Relaxed point defects in Sr2FeC2N2 (Ibam)

Each is one defect in a periodic cell, named by the atoms that it adds and removes. Nearby atoms may have rearranged, and its site needn't be the most stable one. Unless it was free, the lattice is the bulk crystal's, which may come from another functional.

One Sr vacancy (C20Fe10N20Sr19, charge -2), loosely relaxed in r2SCAN:
69
Lattice="-3.7812 -5.1891 -7.6394 -3.7812 5.1891 -7.6394 7.5624 0 -10.1858" pbc="T T T"
Fe -0.003 -0.077 -24.182
C 1.213 -0.781 -22.896
Fe 0.001 -0.027 -21.644
C -1.219 -0.728 -20.376
C 1.193 0.729 -20.393
N 2.405 1.229 -20.399
Fe -0.058 0.063 -19.111
Sr 1.201 -3.713 -17.818
Sr -2.594 -1.529 -17.839
N 2.208 -1.337 -17.833
C 1.07 -0.739 -17.836
C -1.244 0.819 -17.834
N -2.46 1.313 -17.822
Sr 2.609 1.489 -17.835
C 2.591 4.371 -17.822
Fe -0.048 0.066 -16.555
Sr 2.736 -1.569 -15.407
C 2.599 -4.475 -15.285
N 1.395 -3.951 -15.273
N -2.395 -1.265 -15.292
C -1.197 -0.731 -15.282
C -6.337 0.651 -15.271
C 1.207 0.737 -15.29
N -5.109 1.043 -15.268
N 2.429 1.219 -15.296
Sr 4.995 1.533 -15.275
Sr -2.601 1.57 -15.277
Sr 1.174 3.601 -15.285
Fe 0.002 0.015 -14.021
N 2.41 -1.233 -12.785
C 1.204 -0.719 -12.755
C -1.184 0.78 -12.752
Sr -5.033 1.627 -12.828
N -1.375 -3.89 -12.696
Sr 1.167 -3.592 -12.736
Sr 4.964 -1.573 -12.71
Sr -2.584 -1.525 -12.747
N -5.145 -1.28 -12.694
N 5.176 1.244 -12.717
N -2.397 1.281 -12.736
Sr 2.619 1.574 -12.743
Sr -1.209 3.668 -12.73
N 1.355 3.946 -12.741
Fe 0.034 0.058 -11.472
Sr 2.569 -1.522 -10.199
N 5.15 -1.311 -10.176
N -2.365 -1.183 -10.239
C -1.175 -0.696 -10.194
C 1.206 0.792 -10.173
N 2.43 1.283 -10.189
Sr -2.609 1.545 -10.192
N -1.363 3.915 -10.185
C -2.565 4.428 -10.179
Sr -1.276 -3.529 -10.072
Sr -4.837 -1.566 -10.075
Fe 0.015 0.014 -8.921
N 2.412 -1.24 -7.65
C 1.186 -0.75 -7.64
C -1.247 0.686 -7.638
N -2.39 1.276 -7.637
Sr 2.595 1.542 -7.633
Sr -1.146 3.569 -7.628
Fe 0.015 0.004 -6.358
C -1.163 -0.728 -5.082
C 1.194 0.787 -5.085
N -2.35 -1.225 -5.036
Fe 0.03 0.022 -3.802
C -1.176 0.731 -2.519
Fe -0.004 -0.071 -1.266

One Fe vacancy (C20Fe9N20Sr20, charge +2), loosely relaxed in r2SCAN:
69
Lattice="-3.7812 -5.1891 -7.6394 -3.7812 5.1891 -7.6394 7.5624 0 -10.1858" pbc="T T T"
C 1.186 -0.8 -22.475
Fe 0.002 0.003 -21.453
C -1.248 -0.745 -20.269
C 1.257 0.735 -20.27
N 2.466 1.206 -20.297
Fe 0.004 -0.005 -18.987
Sr 1.253 -3.686 -17.877
Sr -2.587 -1.58 -17.795
N 2.376 -1.298 -17.81
N -2.374 1.279 -17.795
Sr 2.6 1.494 -17.807
N 1.539 3.938 -17.771
C 1.172 -0.778 -17.741
C -1.184 0.746 -17.746
Fe -0.012 -0.018 -16.482
N 1.53 -3.948 -15.325
Sr 2.579 -1.495 -15.268
N -2.45 -1.218 -15.261
N 2.375 1.273 -15.266
Sr 4.955 1.495 -15.292
Sr -2.591 1.581 -15.256
C -1.233 -0.738 -15.237
C 1.166 0.764 -15.241
N -5.312 1.241 -15.236
Sr 1.269 3.664 -15.216
C 2.59 -4.394 -14.833
Fe -0.021 0.002 -13.977
N -1.407 -3.913 -12.762
Sr -2.616 -1.553 -12.755
Sr 4.898 -1.629 -12.8
N -5.321 -1.244 -12.792
N 5.092 1.208 -12.801
Sr -1.201 3.608 -12.765
Sr 1.134 -3.59 -12.672
N 2.388 -1.257 -12.724
C 1.185 -0.742 -12.72
C -1.227 0.737 -12.719
N -2.447 1.211 -12.725
Sr -5.035 1.504 -12.684
Sr 2.576 1.568 -12.728
N 1.327 3.972 -12.65
Fe 0 0.01 -11.463
C 6.375 -0.802 -10.632
N -1.325 3.979 -10.278
C -2.533 4.445 -10.292
Sr -1.134 -3.586 -10.25
Sr 2.613 -1.551 -10.168
N -2.386 -1.254 -10.202
C -1.184 -0.737 -10.203
C 1.222 0.736 -10.205
N 2.441 1.213 -10.193
Sr -2.575 1.571 -10.197
Sr -4.901 -1.632 -10.121
Fe 0.019 0.002 -8.942
C -2.594 -4.39 -8.088
Sr -2.58 -1.499 -7.653
N 2.454 -1.217 -7.662
C 1.236 -0.74 -7.682
C -1.172 0.766 -7.683
N -2.382 1.273 -7.654
Sr 2.587 1.583 -7.663
Sr -1.263 3.67 -7.711
Fe 0.012 -0.014 -6.444
C -1.17 -0.775 -5.18
C 1.183 0.743 -5.176
N -2.374 -1.299 -5.115
Fe -0.01 0.001 -3.933
C -1.261 0.737 -2.646
Fe -0.002 -0.001 -1.468

One C vacancy (C19Fe10N20Sr20, charge +2), loosely relaxed in r2SCAN:
69
Lattice="-3.7812 -5.1891 -7.6394 -3.7812 5.1891 -7.6394 7.5624 0 -10.1858" pbc="T T T"
Fe 0.098 0.119 -24.223
C 1.207 -0.735 -22.885
Fe 0.023 0.013 -21.656
C -1.178 -0.729 -20.375
C 1.207 0.775 -20.383
N 2.413 1.274 -20.433
Fe 0.011 0.035 -19.111
Sr 1.164 -3.601 -17.815
Sr -2.573 -1.56 -17.819
N 2.389 -1.25 -17.844
C 1.185 -0.738 -17.843
C -1.19 0.759 -17.822
N -2.403 1.249 -17.809
Sr 2.609 1.531 -17.845
C 2.674 4.494 -17.827
Fe 0.003 -0.01 -16.555
C 2.616 -4.425 -15.269
N 1.419 -3.931 -15.288
Sr 2.601 -1.536 -15.274
N -2.417 -1.231 -15.278
C -1.191 -0.768 -15.278
C 1.195 0.746 -15.282
N 2.399 1.257 -15.289
Sr 4.973 1.533 -15.274
Sr -2.374 1.584 -15.281
Sr 1.227 3.644 -15.28
Fe 0.008 -0.013 -14.011
N -5.165 -1.247 -12.768
N -2.403 1.235 -12.751
Sr -4.942 1.567 -12.804
N -1.382 -3.936 -12.675
Sr 1.185 -3.612 -12.718
Sr -2.579 -1.565 -12.734
Sr 4.989 -1.554 -12.737
N 2.415 -1.235 -12.732
C 1.204 -0.745 -12.726
C -1.19 0.739 -12.739
N 5.193 1.253 -12.704
Sr 2.591 1.555 -12.731
Sr -1.163 3.637 -12.717
N 1.406 3.951 -12.735
Fe 0.003 -0.004 -11.455
Sr -4.965 -1.532 -10.205
Sr 2.628 -1.54 -10.191
N -2.396 -1.269 -10.186
N 5.277 -1.216 -10.189
C -1.187 -0.771 -10.193
C 1.194 0.736 -10.18
N 2.399 1.244 -10.173
Sr -2.574 1.53 -10.207
N -1.378 3.943 -10.163
C -2.571 4.45 -10.22
Sr -1.173 -3.619 -10.117
Fe 0.011 -0.047 -8.909
N -2.617 -4.275 -7.642
Sr -2.652 -1.564 -7.644
N 2.448 -1.228 -7.635
C 1.224 -0.761 -7.633
C -1.17 0.716 -7.64
N -2.372 1.236 -7.634
Sr 2.589 1.552 -7.615
Sr -1.222 3.602 -7.643
Fe 0.021 -0.032 -6.354
N -2.382 -1.268 -5.093
C -1.179 -0.765 -5.086
C 1.203 0.739 -5.086
Fe 0.009 -0.005 -3.809
C -1.172 0.756 -2.555
Fe 0.099 0.114 -1.246

One C vacancy (C19Fe10N20Sr20, charge -2), loosely relaxed in r2SCAN:
69
Lattice="-3.7812 -5.1891 -7.6394 -3.7812 5.1891 -7.6394 7.5624 0 -10.1858" pbc="T T T"
Fe 0.073 0.131 -24.211
C 1.205 -0.719 -22.924
Fe 0.019 0.017 -21.629
C -1.188 -0.73 -20.389
C 1.207 0.787 -20.391
N 2.427 1.272 -20.395
Fe -0.008 0.046 -19.087
Sr 1.221 -3.642 -17.818
Sr -2.619 -1.572 -17.808
N 2.387 -1.244 -17.825
C 1.184 -0.729 -17.83
C -1.216 0.758 -17.813
N -2.433 1.254 -17.794
Sr 2.605 1.558 -17.834
C 2.684 4.512 -17.823
Fe -0.006 0.007 -16.549
C 2.634 -4.375 -15.323
Sr 2.586 -1.547 -15.255
N -2.412 -1.253 -15.277
C -1.191 -0.765 -15.275
C 1.198 0.752 -15.273
N 2.406 1.266 -15.285
Sr 4.995 1.544 -15.293
Sr -2.453 1.558 -15.279
Sr 1.317 3.705 -15.283
N 1.39 -3.917 -15.245
Fe 0.014 -0.021 -14.004
Sr -4.98 1.53 -12.86
N -1.372 -3.948 -12.7
Sr 1.178 -3.618 -12.699
Sr -2.616 -1.574 -12.743
Sr 5.068 -1.498 -12.734
N -5.148 -1.252 -12.726
N 2.447 -1.224 -12.731
C 1.23 -0.736 -12.731
C -1.203 0.719 -12.732
N -2.417 1.226 -12.744
N 5.166 1.27 -12.746
Sr 2.603 1.568 -12.732
Sr -1.166 3.638 -12.738
N 1.387 3.94 -12.693
Fe 0.001 -0.021 -11.46
Sr 2.676 -1.557 -10.192
Sr -5.01 -1.523 -10.203
N -2.418 -1.257 -10.187
N 5.25 -1.232 -10.195
C -1.204 -0.773 -10.191
C 1.206 0.709 -10.183
N 2.412 1.231 -10.177
Sr -2.592 1.544 -10.212
N -1.368 3.935 -10.214
C -2.58 4.457 -10.173
Sr -1.209 -3.653 -10.049
Fe 0.012 -0.07 -8.918
N 2.461 -1.258 -7.652
C -1.193 0.699 -7.654
N -2.385 1.227 -7.657
N -2.235 -4.258 -7.635
Sr -2.708 -1.709 -7.648
C 1.232 -0.785 -7.64
Sr 2.603 1.539 -7.632
Sr -1.335 3.742 -7.647
Fe 0.017 -0.057 -6.376
N -2.417 -1.256 -5.126
C -1.202 -0.768 -5.08
C 1.202 0.725 -5.089
Fe 0.002 -0.008 -3.835
C -1.151 0.813 -2.511
Fe 0.078 0.12 -1.268

One C vacancy (C19Fe10N20Sr20, charge -4), loosely relaxed in r2SCAN:
69
Lattice="-3.7812 -5.1891 -7.6394 -3.7812 5.1891 -7.6394 7.5624 0 -10.1858" pbc="T T T"
Fe -0.189 -0.165 -24.12
C 1.148 -0.744 -22.906
Fe -0.005 0.027 -21.589
C -1.199 -0.754 -20.368
C 1.22 0.725 -20.372
N 2.438 1.207 -20.34
Fe 0.02 -0.054 -19.071
Sr 1.211 -3.729 -17.834
Sr -2.652 -1.56 -17.787
N 2.428 -1.331 -17.819
C 1.226 -0.809 -17.817
C -1.158 0.701 -17.818
N -2.358 1.227 -17.82
Sr 2.578 1.559 -17.816
C 2.516 4.327 -17.834
Fe 0.029 -0.058 -16.538
C 2.54 -4.463 -15.282
N 1.33 -3.915 -15.25
Sr 2.637 -1.599 -15.288
N -2.397 -1.258 -15.26
Sr -5.127 -1.061 -15.278
C -1.187 -0.763 -15.267
C 1.211 0.708 -15.276
N 2.419 1.218 -15.272
N -4.844 1.401 -15.271
Sr -2.486 1.608 -15.266
Sr 4.988 1.605 -15.324
Sr 1.221 3.638 -15.29
Fe 0.013 -0.015 -13.997
N -1.344 -3.906 -12.755
N 5.1 1.27 -12.771
Sr -4.967 1.544 -12.808
Sr 1.186 -3.654 -12.723
Sr -2.638 -1.567 -12.74
Sr 5.016 -1.577 -12.738
N 2.415 -1.275 -12.746
N -5.182 -1.247 -12.707
C 1.207 -0.765 -12.726
C -1.173 0.745 -12.722
N -2.367 1.274 -12.696
Sr 2.596 1.566 -12.732
Sr -1.198 3.69 -12.737
N 1.36 3.931 -12.692
Fe 0.018 -0.011 -11.463
Sr -4.963 -1.579 -10.177
Sr 2.583 -1.558 -10.191
N 5.024 -1.343 -10.19
N -2.401 -1.232 -10.199
C -1.196 -0.722 -10.18
C 1.194 0.759 -10.192
N 2.404 1.269 -10.204
N -1.4 3.944 -10.221
C -2.636 4.451 -10.203
Sr -1.184 -3.651 -10.101
Sr -2.598 1.613 -10.149
Fe 0.002 0.034 -8.927
Sr -2.466 -1.736 -7.653
N 2.43 -1.178 -7.654
C 1.209 -0.685 -7.65
C -1.213 0.779 -7.653
Sr 2.612 1.579 -7.652
N -2.413 1.266 -7.646
Fe 0.016 0.048 -6.397
N -2.397 -1.224 -5.13
C -1.191 -0.701 -5.112
C 1.21 0.798 -5.098
Fe 0.004 0.063 -3.881
C -1.25 0.731 -2.555
Fe -0.193 -0.167 -1.361

One C vacancy (C19Fe10N20Sr20, charge +1, atomic moments summing to 0.9 μB), loosely relaxed in r2SCAN:
69
Lattice="-3.7812 -5.1891 -7.6394 -3.7812 5.1891 -7.6394 7.5624 0 -10.1858" pbc="T T T"
Fe 0.103 0.12 -24.251
C 1.234 -0.729 -22.868
Fe 0.02 0.009 -21.654
C -1.191 -0.736 -20.389
C 1.214 0.776 -20.394
N 2.421 1.28 -20.405
Fe 0.008 0.025 -19.111
Sr 1.176 -3.609 -17.797
Sr -2.592 -1.566 -17.802
N 2.4 -1.246 -17.832
C 1.194 -0.733 -17.837
C -1.187 0.754 -17.82
N -2.401 1.248 -17.803
Sr 2.61 1.548 -17.837
C 2.646 4.527 -17.829
Fe 0.007 -0.006 -16.551
C 2.602 -4.407 -15.252
N 1.382 -3.951 -15.253
Sr 2.59 -1.545 -15.273
N -2.415 -1.233 -15.271
C -1.189 -0.77 -15.278
C 1.201 0.752 -15.278
N 2.406 1.263 -15.284
Sr 4.991 1.55 -15.281
Sr -2.413 1.575 -15.273
Sr 1.245 3.67 -15.275
Fe 0.009 -0.012 -14.011
Sr -4.954 1.548 -12.816
N -1.392 -3.949 -12.68
Sr 1.176 -3.621 -12.701
Sr -2.592 -1.564 -12.732
Sr 4.994 -1.543 -12.749
N -5.121 -1.224 -12.722
N 2.42 -1.238 -12.733
C 1.21 -0.744 -12.731
C -1.192 0.74 -12.738
N -2.404 1.237 -12.75
N 5.188 1.264 -12.712
Sr 2.597 1.556 -12.726
Sr -1.166 3.634 -12.727
N 1.39 3.944 -12.715
Fe 0.006 -0.006 -11.462
Sr -4.964 -1.526 -10.188
Sr 2.631 -1.537 -10.196
N -2.393 -1.274 -10.182
N 5.247 -1.202 -10.209
C -1.185 -0.773 -10.194
C 1.196 0.727 -10.179
N 2.4 1.239 -10.17
Sr -2.572 1.531 -10.211
N -1.38 3.935 -10.173
C -2.572 4.45 -10.235
Sr -1.168 -3.639 -10.102
Fe 0.009 -0.052 -8.91
N -2.482 -4.317 -7.676
C -1.183 0.719 -7.651
Sr -2.644 -1.604 -7.636
N 2.449 -1.244 -7.643
C 1.228 -0.768 -7.641
N -2.377 1.25 -7.642
Sr 2.584 1.542 -7.619
Sr -1.249 3.669 -7.62
Fe 0.01 -0.043 -6.376
N -2.399 -1.266 -5.1
C -1.193 -0.766 -5.096
C 1.192 0.725 -5.103
Fe 0.002 -0.01 -3.83
C -1.175 0.769 -2.557
Fe 0.102 0.127 -1.281

One C vacancy (C19Fe10N20Sr20, charge -3, atomic moments summing to 1.1 μB), loosely relaxed in r2SCAN:
69
Lattice="-3.7812 -5.1891 -7.6394 -3.7812 5.1891 -7.6394 7.5624 0 -10.1858" pbc="T T T"
Fe -0.019 0.005 -24.224
C 1.178 -0.734 -22.913
Fe -0.012 0.021 -21.623
C -1.205 -0.753 -20.379
C 1.217 0.731 -20.378
N 2.432 1.211 -20.337
Fe 0.007 -0.033 -19.091
C 2.538 4.357 -17.888
Sr 1.208 -3.687 -17.845
Sr -2.647 -1.567 -17.794
N 2.414 -1.295 -17.822
C 1.21 -0.782 -17.82
C -1.178 0.713 -17.822
N -2.383 1.227 -17.814
Sr 2.592 1.555 -17.822
Fe 0.015 -0.033 -16.543
C 2.588 -4.413 -15.27
N 1.36 -3.927 -15.274
Sr 2.626 -1.571 -15.292
N -2.394 -1.259 -15.263
Sr -5.067 -1.212 -15.283
C -1.189 -0.753 -15.269
C 1.201 0.739 -15.281
N 2.408 1.255 -15.278
Sr -2.574 1.581 -15.258
Sr 4.985 1.583 -15.311
Sr 1.23 3.67 -15.273
N -4.997 1.296 -15.211
Fe 0.015 -0.01 -14.001
N 5.095 1.267 -12.776
Sr -4.956 1.565 -12.768
N -1.348 -3.913 -12.745
Sr 1.177 -3.645 -12.718
Sr -2.614 -1.573 -12.734
Sr 5.008 -1.57 -12.736
N -5.174 -1.252 -12.703
N 2.416 -1.272 -12.739
C 1.208 -0.763 -12.727
C -1.175 0.744 -12.722
N -2.371 1.266 -12.702
Sr 2.589 1.564 -12.74
Sr -1.2 3.669 -12.742
N 1.354 3.941 -12.696
Fe 0.015 -0.016 -11.461
Sr -4.959 -1.581 -10.166
Sr 2.595 -1.571 -10.173
N -2.404 -1.247 -10.191
C -1.197 -0.744 -10.178
C 1.197 0.749 -10.189
N 2.406 1.263 -10.199
Sr -2.591 1.589 -10.156
N -1.402 3.926 -10.221
C -2.634 4.432 -10.212
Sr -1.218 -3.679 -10.082
N 5.072 -1.311 -10.148
Fe 0.005 0.008 -8.927
N 2.43 -1.206 -7.651
C -1.204 0.764 -7.651
Sr -2.504 -1.722 -7.637
C 1.211 -0.712 -7.644
N -2.398 1.271 -7.643
Sr 2.609 1.568 -7.649
Fe 0.015 0.031 -6.39
N -2.408 -1.221 -5.117
C -1.197 -0.712 -5.103
C 1.21 0.786 -5.094
Fe 0.003 0.047 -3.874
C -1.25 0.74 -2.556
Fe -0.186 -0.146 -1.364

One N vacancy (C20Fe10N19Sr20, charge +1), relaxed in r2SCAN:
69
Lattice="-3.7812 -5.1891 -7.6394 -3.7812 5.1891 -7.6394 7.5624 0 -10.1858" pbc="T T T"
Fe -0.003 -0.035 -24.195
C 1.2 -0.761 -22.91
Fe 0.008 -0.001 -21.646
C -1.191 -0.748 -20.377
C 1.205 0.734 -20.365
N 2.418 1.234 -20.35
Fe 0.006 -0.019 -19.096
Sr 1.196 -3.641 -17.842
Sr -2.595 -1.557 -17.833
N 2.432 -1.233 -17.831
C 1.208 -0.765 -17.826
C -1.182 0.734 -17.824
N -2.388 1.241 -17.813
Sr 2.433 1.578 -17.824
C 2.573 4.429 -17.829
Fe 0.018 -0.008 -16.549
C 2.59 -4.455 -15.284
N 1.383 -3.951 -15.284
Sr 2.594 -1.567 -15.291
N -2.374 -1.247 -15.272
C -1.168 -0.741 -15.266
C 1.215 0.752 -15.284
N -5.173 1.235 -15.276
N 2.427 1.248 -15.295
Sr -2.594 1.536 -15.261
Sr 4.983 1.561 -15.34
Sr 1.167 3.641 -15.274
Fe 0.006 0.032 -14.002
N 5.17 1.25 -12.771
N -1.39 -3.941 -12.746
Sr 1.192 -3.637 -12.734
Sr -2.582 -1.55 -12.722
Sr 4.958 -1.556 -12.744
N -5.153 -1.255 -12.731
N 2.396 -1.245 -12.745
C 1.193 -0.739 -12.73
C -1.19 0.761 -12.719
N -2.398 1.259 -12.68
Sr -4.962 1.54 -12.709
Sr 2.61 1.567 -12.748
Sr -1.192 3.63 -12.724
N 1.381 3.944 -12.736
Fe 0.001 -0.001 -11.451
Sr -1.179 -3.653 -10.191
Sr -4.961 -1.568 -10.183
Sr 2.574 -1.555 -10.193
N -2.39 -1.266 -10.174
N 5.134 -1.24 -10.19
C -1.191 -0.75 -10.203
C 1.186 0.75 -10.198
N 2.389 1.25 -10.184
N -1.379 3.931 -10.191
C -2.586 4.427 -10.198
Sr -2.59 1.561 -10.122
Fe -0.055 0.063 -8.887
C -2.598 -4.468 -7.641
Sr -2.541 -1.589 -7.639
N 2.335 -1.24 -7.643
C 1.138 -0.735 -7.641
C -1.12 0.881 -7.641
Sr 2.594 1.557 -7.644
Sr -1.119 3.662 -7.635
Fe -0.055 0.062 -6.391
N -2.395 -1.263 -5.104
C -1.196 -0.749 -5.08
C 1.189 0.743 -5.087
Fe 0.001 -0.009 -3.832
C -1.191 0.737 -2.561
Fe -0.005 -0.031 -1.282

One interstitial Sr atom (C20Fe10N20Sr21, charge +2), loosely relaxed in r2SCAN:
71
Lattice="-3.7812 -5.1891 -7.6394 -3.7812 5.1891 -7.6394 7.5624 0 -10.1858" pbc="T T T"
Fe 0.027 0.106 -24.198
C 1.184 -0.682 -22.924
Fe 0.034 0.098 -21.647
C -1.137 -0.761 -20.409
N 2.424 1.27 -20.368
C 1.214 0.781 -20.337
Fe 0.003 -0.014 -19.106
C 1.197 -0.773 -17.857
N -2.433 1.175 -17.863
C 2.622 4.502 -17.862
Sr 1.19 -3.574 -17.806
N 2.417 -1.223 -17.832
C -1.231 0.675 -17.837
Sr 2.557 1.527 -17.831
Fe -0.039 -0.119 -16.566
Sr 1.586 3.911 -15.454
Sr -2.72 1.422 -15.375
C 2.679 -4.268 -15.272
N 1.436 -3.847 -15.278
Sr 2.681 -1.575 -15.264
N -2.494 -1.308 -15.338
C -1.27 -0.878 -15.332
C 1.168 0.515 -15.346
N -5.165 1.307 -15.284
Sr 4.922 1.602 -15.28
N 2.247 1.262 -15.218
Fe -0.008 -0.335 -14.01
Sr 0.006 2.245 -14.01
Sr -2.695 -1.58 -12.754
N -2.26 1.262 -12.802
N 1.477 3.819 -12.829
N -1.443 -3.849 -12.736
Sr 1.173 -3.649 -12.745
Sr 5.03 -1.547 -12.744
N 2.483 -1.303 -12.687
N -5.194 -1.221 -12.739
C 1.259 -0.876 -12.689
C -1.179 0.516 -12.68
N 5.156 1.304 -12.727
Sr -4.933 1.6 -12.733
Sr 2.71 1.429 -12.642
Sr -1.61 3.913 -12.56
Fe 0.029 -0.116 -11.456
Sr -1.201 -3.575 -10.21
Sr -4.97 -1.528 -10.189
N -2.422 -1.224 -10.191
N 5.207 -1.229 -10.244
C -1.203 -0.772 -10.161
C 1.219 0.673 -10.182
Sr -2.567 1.526 -10.188
Sr 1.122 3.559 -10.248
C -2.634 4.503 -10.154
Sr 2.647 -1.631 -10.134
N 2.42 1.177 -10.15
N -1.438 3.963 -10.138
Fe -0.012 -0.018 -8.911
C -2.589 -4.364 -7.669
Sr -2.6 -1.53 -7.65
C -1.222 0.781 -7.683
N 2.298 -1.376 -7.553
C 1.131 -0.768 -7.61
N -2.431 1.269 -7.643
Sr 2.601 1.539 -7.632
Sr -1.259 3.644 -7.639
Fe -0.038 0.095 -6.374
N -2.379 -1.22 -5.102
C -1.195 -0.68 -5.095
C 1.094 0.919 -5.109
Fe -0.04 0.105 -3.824
C -1.2 0.825 -2.527
Fe -0.005 0.099 -1.275

One interstitial Fe atom (C20Fe11N20Sr20, charge +2, atomic moments summing to 4.1 μB), loosely relaxed in r2SCAN:
71
Lattice="-3.7812 -5.1891 -7.6394 -3.7812 5.1891 -7.6394 7.5624 0 -10.1858" pbc="T T T"
Fe -0.025 0.048 -24.181
C 1.165 -0.713 -22.905
Fe 0.019 0.107 -21.634
C -1.174 -0.686 -20.372
C 1.208 0.808 -20.34
N 2.42 1.283 -20.326
Fe -0.01 0.057 -19.089
C -1.26 0.761 -17.851
Sr 1.18 -3.597 -17.808
Sr -2.616 -1.577 -17.82
N 2.39 -1.188 -17.815
C 1.197 -0.683 -17.832
N -2.472 1.204 -17.829
Sr 2.646 1.596 -17.811
C 2.561 4.452 -17.814
Fe -0.026 0.078 -16.545
C 2.624 -4.299 -15.266
N 1.396 -3.844 -15.264
Sr 2.614 -1.486 -15.274
N -2.395 -1.258 -15.272
C -1.198 -0.745 -15.277
C 1.287 0.873 -15.283
N 2.545 1.211 -15.271
Sr -2.936 1.413 -15.289
Sr 1.544 3.792 -15.271
Fe -0.366 1.934 -15.149
Fe -0.019 0.039 -13.972
N -1.369 -3.94 -12.745
Sr 1.163 -3.594 -12.733
Sr -2.635 -1.571 -12.721
Sr 4.969 -1.531 -12.716
N -5.193 -1.222 -12.727
N 2.394 -1.209 -12.725
C -1.242 0.749 -12.675
N -2.446 1.21 -12.708
N 5.175 1.288 -12.718
Sr -4.988 1.58 -12.685
Sr 2.615 1.596 -12.722
Sr -1.162 3.644 -12.683
N 1.412 3.98 -12.718
C 1.216 -0.703 -12.647
Fe -0.007 0.004 -11.423
Sr -1.255 -3.639 -10.213
Sr 2.618 -1.58 -10.172
Sr -4.978 -1.515 -10.178
N -2.39 -1.241 -10.177
N 5.137 -1.237 -10.165
C 1.214 0.717 -10.158
N 2.409 1.237 -10.181
Sr -2.581 1.546 -10.163
N -1.398 3.934 -10.161
C -2.608 4.428 -10.161
C -1.178 -0.773 -10.149
Fe 0.077 -0.111 -8.885
C -2.692 -4.413 -7.663
N -1.512 -3.88 -7.631
N 2.401 -1.61 -7.611
Sr -2.611 -1.527 -7.631
C 1.236 -0.946 -7.617
C -1.095 0.694 -7.62
N -2.279 1.235 -7.63
Sr 2.572 1.515 -7.639
Sr -1.245 3.649 -7.628
Fe 0.079 -0.103 -6.358
N -2.376 -1.243 -5.085
C -1.162 -0.775 -5.083
C 1.214 0.726 -5.085
Sr -2.502 1.535 -5.082
Fe 0.007 0.004 -3.816
C -1.192 0.767 -2.552
Fe -0.038 -0.019 -1.272

One interstitial Fe atom (C20Fe11N20Sr20, charge +4, atomic moments summing to 2.8 μB), loosely relaxed in r2SCAN:
71
Lattice="-3.7812 -5.1891 -7.6394 -3.7812 5.1891 -7.6394 7.5624 0 -10.1858" pbc="T T T"
Fe -0.075 0.157 -24.181
C 1.1 -0.66 -22.93
Fe -0.068 0.154 -21.661
C -1.195 -0.7 -20.4
C 1.197 0.797 -20.403
N 2.404 1.256 -20.371
Fe 0.022 0.004 -19.127
Sr 1.154 -3.604 -17.851
N 2.478 -1.173 -17.85
C 1.287 -0.721 -17.892
C -1.193 0.708 -17.861
Sr -2.622 -1.599 -17.837
N -2.366 1.205 -17.819
Sr 2.652 1.616 -17.825
C 2.59 4.494 -17.822
Fe 0.045 -0.074 -16.58
C 2.536 -4.205 -15.274
N 1.375 -3.543 -15.289
Fe 0.344 -1.924 -15.274
Sr 2.945 -1.413 -15.274
N -2.567 -1.184 -15.294
C -1.305 -0.935 -15.34
C 1.212 0.769 -15.304
N -5.166 1.251 -15.272
N 2.396 1.277 -15.286
Sr -2.608 1.484 -15.282
Sr 1.232 3.707 -15.268
Fe 0.061 -0.078 -13.995
N -1.344 -3.948 -12.737
Sr 1.169 -3.594 -12.717
Sr -2.641 -1.606 -12.748
Sr 5.06 -1.53 -12.699
N -5.286 -1.203 -12.732
N 2.51 -1.169 -12.712
N -2.348 1.196 -12.736
N 5.189 1.285 -12.746
Sr -4.931 1.556 -12.734
Sr 2.632 1.607 -12.73
Sr -1.177 3.621 -12.734
N 1.399 3.969 -12.733
C 1.305 -0.751 -12.647
C -1.178 0.687 -12.648
Fe 0.022 -0.07 -11.441
Sr -1.172 -3.639 -10.184
Sr 2.651 -1.601 -10.178
Sr -4.971 -1.527 -10.204
N -2.418 -1.258 -10.22
N 5.179 -1.217 -10.153
C -1.215 -0.8 -10.203
C 1.19 0.688 -10.162
N 2.37 1.212 -10.193
Sr -2.572 1.541 -10.181
N -1.4 3.919 -10.183
C -2.584 4.447 -10.169
Fe -0.009 -0.107 -8.909
Sr -2.554 -1.569 -7.676
C -2.602 -4.384 -7.632
N 2.383 -1.35 -7.644
C 1.16 -0.899 -7.639
C -1.145 0.727 -7.638
N -2.343 1.234 -7.641
Sr 2.233 1.394 -7.635
Sr -1.295 3.676 -7.638
Fe 0.042 -0.037 -6.36
N -2.257 -1.274 -5.09
C -1.079 -0.753 -5.053
C 1.235 0.749 -5.081
Sr -2.52 1.556 -5.102
Fe 0.041 0.043 -3.805
C -1.171 0.794 -2.555
Fe -0.001 0.038 -1.265
